Relaxed point defects in AcAlO3 (Pm-3m)

Each is one defect in a periodic cell, named by the atoms that it adds and removes. Nearby atoms may have rearranged, and its site needn't be the most stable one. Unless it was free, the lattice is the bulk crystal's, which may come from another functional.

One interstitial H atom (Ac2Al2HO6, net moment 1 μB), relaxed in r2SCAN with the lattice free:
11
Lattice="3.9103 3.906 0 0 3.906 3.9321 3.9103 -3.906 0" pbc="T T T"
Ac 3.968 -0.053 0.088
O 3.968 -1.85 1.965
O 2.084 0.007 1.965
O 5.852 0.007 1.965
Al 2.062 1.959 1.965
O 3.968 1.966 1.965
Al 5.874 1.959 1.965
H 3.968 4.479 1.965
Ac 0.058 3.853 3.841
O 2.013 1.951 3.931
O 2.013 5.857 3.931
